Relaxed structures: VPd9Al2

In VPd9Al2, one Pd atom in 36 (site 1 of 4) was replaced by Co or In. All runs used one cell of 48 atoms, in which the atoms and the lattice relaxed.

VPd9Al2 (P4/mmm), relaxed in r2SCAN:
{"group": "P4/mmm", "cell": {"a": 3.866, "c": 11.578}, "sites": [["Al", "2g", 0, 0, 0.338], ["Pd", "1c", 0.5, 0.5, 0], ["Pd", "2e", 0, 0.5, 0.5], ["Pd", "2h", 0.5, 0.5, 0.3314], ["Pd", "4i", 0, 0.5, 0.1623], ["V", "1a", 0, 0, 0]]}

VPd9Al2 (P4/mmm), relaxed in PBEsol:
{"group": "P4/mmm", "cell": {"a": 3.842, "c": 11.516}, "sites": [["Al", "2g", 0, 0, 0.3376], ["Pd", "1c", 0.5, 0.5, 0], ["Pd", "2e", 0, 0.5, 0.5], ["Pd", "2h", 0.5, 0.5, 0.3313], ["Pd", "4i", 0, 0.5, 0.1622], ["V", "1a", 0, 0, 0]]}

Co substituting for Pd (site 1 of 4) in VPd9Al2 (P4/mmm), 1 in 36, spin-polarized, relaxed in r2SCAN:
{"group": "I4/mmm", "cell": {"a": 7.735, "c": 23.103}, "sites": [["Al", "16m", 0.2498, 0.2498, 0.1692], ["Co", "2b", 0, 0, 0.5], ["Pd", "2a", 0, 0, 0], ["Pd", "4c", 0, 0.5, 0], ["Pd", "4e", 0, 0, 0.166], ["Pd", "4e", 0, 0, 0.3354], ["Pd", "8g", 0, 0.5, 0.1654], ["Pd", "16n", 0, 0.2471, 0.4209], ["Pd", "16n", 0, 0.2499, 0.2503], ["Pd", "16n", 0, 0.2506, 0.0819], ["V", "8h", 0.2481, 0.2481, 0]]}

Co substituting for Pd (site 1 of 4) in VPd9Al2 (P4/mmm), 1 in 36, spin-polarized, relaxed in PBEsol:
{"group": "I4/mmm", "cell": {"a": 7.672, "c": 22.982}, "sites": [["Al", "16m", 0.2497, 0.2497, 0.1686], ["Co", "2b", 0, 0, 0.5], ["Pd", "2a", 0, 0, 0], ["Pd", "4c", 0, 0.5, 0], ["Pd", "4e", 0, 0, 0.1656], ["Pd", "4e", 0, 0, 0.335], ["Pd", "8g", 0, 0.5, 0.1651], ["Pd", "16n", 0, 0.2471, 0.4209], ["Pd", "16n", 0, 0.2501, 0.2501], ["Pd", "16n", 0, 0.2505, 0.0811], ["V", "8h", 0.2468, 0.2468, 0.5]]}

In substituting for Pd (site 1 of 4) in VPd9Al2 (P4/mmm), 1 in 36, spin-polarized, relaxed in r2SCAN:
{"group": "I4/mmm", "cell": {"a": 7.797, "c": 23.069}, "sites": [["Al", "16m", 0.2494, 0.2494, 0.3307], ["In", "2b", 0, 0, 0.5], ["Pd", "2a", 0, 0, 0], ["Pd", "4c", 0, 0.5, 0], ["Pd", "4e", 0, 0, 0.1669], ["Pd", "4e", 0, 0, 0.3347], ["Pd", "8g", 0, 0.5, 0.1666], ["Pd", "16n", 0, 0.2497, 0.2502], ["Pd", "16n", 0, 0.25, 0.0837], ["Pd", "16n", 0, 0.2518, 0.418], ["V", "8h", 0.2379, 0.2379, 0]]}

In substituting for Pd (site 1 of 4) in VPd9Al2 (P4/mmm), 1 in 36, spin-polarized, relaxed in PBEsol:
{"group": "I4/mmm", "cell": {"a": 7.736, "c": 22.934}, "sites": [["Al", "16m", 0.2492, 0.2492, 0.3306], ["In", "2b", 0, 0, 0.5], ["Pd", "2a", 0, 0, 0], ["Pd", "4c", 0, 0.5, 0], ["Pd", "4e", 0, 0, 0.1661], ["Pd", "4e", 0, 0, 0.3349], ["Pd", "8g", 0, 0.5, 0.1662], ["Pd", "16n", 0, 0.2496, 0.2501], ["Pd", "16n", 0, 0.25, 0.0819], ["Pd", "16n", 0, 0.2521, 0.4189], ["V", "8h", 0.2383, 0.2383, 0]]}
